Relaxed structures: R-3m Bi2Te2S(0001) on P-3m1 CaMg2As2(0001)

1 cell of Bi2Te2S(0001) on 1 of CaMg2As2(0001), with [2-1-10] along [11-20]; the film is strained by +1.8% and +1.8% in the plane and −2.6% along its normal. The learned potential PET-MAD placed the film on the substrate, for up to three pairs of terminations. DFT then relaxed up to 6 Å on each side of the interface, with the rest of the substrate held and the rest of the film rigid, and the same atoms of each slab alone.

The interface (6 As, 6 Bi, 3 Ca, 6 Mg, 3 S and 6 Te atoms), relaxed in r2SCAN+rVV10:
30
Lattice="4.3354 0 0 -2.1677 3.7546 0 0 0 64" pbc="T T F"
Mg 2.165 1.256 7.643
As -0.002 2.506 8.262
Ca 0.004 0.004 10.096
As 2.168 1.251 11.843
Mg 0 2.503 12.662
Mg 2.168 1.252 14.564
As 0 2.503 15.383
Ca 0 0 17.163
As 2.168 1.252 18.943
Mg 0 2.503 19.761
Mg 2.168 1.252 21.663
As 0 2.502 22.464
Ca -2.166 3.751 24.251
As 2.17 1.247 26.012
Mg 0.001 2.499 26.735
Te 0.013 2.475 29.695
Bi 2.18 3.726 31.428
S 2.176 1.226 33.075
Bi 0.005 2.477 34.794
Te 2.172 3.73 36.533
Te 2.172 1.228 39.584
Bi 0.005 2.479 41.323
S 2.172 3.731 43.021
Bi 2.173 1.226 44.721
Te 0.004 2.478 46.46
Te 2.172 3.731 49.51
Bi 2.173 1.227 51.249
S 0.004 2.485 52.937
Bi 2.17 3.737 54.648
Te 2.172 1.234 56.381

The strained slab of R-3m Bi2Te2S(0001) alone (6 Bi, 3 S and 6 Te atoms), relaxed in r2SCAN+rVV10:
15
Lattice="4.3354 0 0 -2.1677 3.7546 0 0 0 40.32" pbc="T T F"
Te 0.017 2.472 6.801
Bi 2.183 3.725 8.533
S 2.182 1.218 10.244
Bi 0.011 2.467 11.933
Te 2.178 3.719 13.671
Te 2.178 1.218 16.722
Bi 0.011 2.468 18.461
S 2.178 3.72 20.16
Bi 2.179 1.215 21.859
Te 0.01 2.468 23.598
Te 2.178 3.721 26.648
Bi 2.179 1.217 28.387
S 0.01 2.475 30.075
Bi 2.176 3.726 31.786
Te 2.178 1.224 33.519
